Relaxed point defects in Te5Ge2SbIn (P3m1)

Each is one defect in a periodic cell, named by the atoms that it adds and removes. Nearby atoms may have rearranged, and its site needn't be the most stable one. Unless it was free, the lattice is the bulk crystal's, which may come from another functional.

One Ge vacancy (Ge13In7Sb7Te35), relaxed in r2SCAN+rVV10:
62
Lattice="-8.479 -7.3431 0 10.5988 -3.6715 0 -19.0778 -3.6715 17.0165" pbc="T T T"
Te 2.111 -10.911 0.02
Te -4.261 -7.251 0.01
Te -0.003 -7.257 0.003
Te 4.219 -7.259 0.002
Te -2.134 -3.566 0.003
Te 2.104 -3.561 0.006
Ge -2.057 -8.675 1.747
Ge -6.327 -8.565 1.708
Ge 0.028 -4.975 1.712
Ge 4.197 -4.996 1.729
Ge -4.257 -4.984 1.781
Ge -2.108 -1.278 1.763
Te -4.25 -9.726 3.34
Te 2.111 -6.119 3.31
Te -4.261 -2.387 3.348
Te 0.005 -9.724 3.359
Te -6.368 -6.052 3.366
Te -2.112 -6.051 3.353
Te -0.014 -2.378 3.363
Sb -6.326 -11.134 5.317
Sb -12.629 -7.269 5.315
Sb -4.356 -7.313 5.277
Sb -8.46 -7.388 5.425
Sb -2.111 -3.689 5.388
Sb -0.03 -7.403 5.454
Sb -6.352 -3.67 5.453
Te -14.847 -8.514 7.078
Te -10.605 -8.511 7.085
Te -6.358 -8.547 7.06
Te -2.136 -8.534 7.084
Te -8.485 -4.861 7.124
Te -4.255 -4.858 7.09
Te -0.004 -4.855 7.075
Te -16.928 -9.863 10.172
Te -12.696 -9.86 10.166
Te -8.478 -9.884 10.166
Te -14.832 -6.189 10.175
Te -6.35 -6.22 10.173
Te -2.11 -6.207 10.156
Te -10.581 -6.141 10.199
In -14.811 -11.14 11.667
In -10.595 -11.143 11.688
In -8.493 -7.466 11.671
In -16.948 -7.447 11.681
In -12.701 -7.434 11.665
In -4.216 -7.447 11.696
In -10.575 -3.697 11.735
Te -10.585 -8.465 13.648
Te -16.955 -12.128 13.673
Te -12.76 -12.121 13.652
Te -19.11 -8.491 13.651
Te -14.846 -8.455 13.666
Te -16.973 -4.806 13.663
Te -12.732 -4.79 13.678
Ge -16.94 -9.848 15.329
Ge -14.829 -6.171 15.346
Ge -10.571 -6.212 15.329
Ge -14.833 -13.555 15.351
Ge -21.072 -9.851 15.384
Ge -12.801 -9.895 15.405
Ge -19.11 -5.981 15.469
Te -12.713 -7.247 17.006
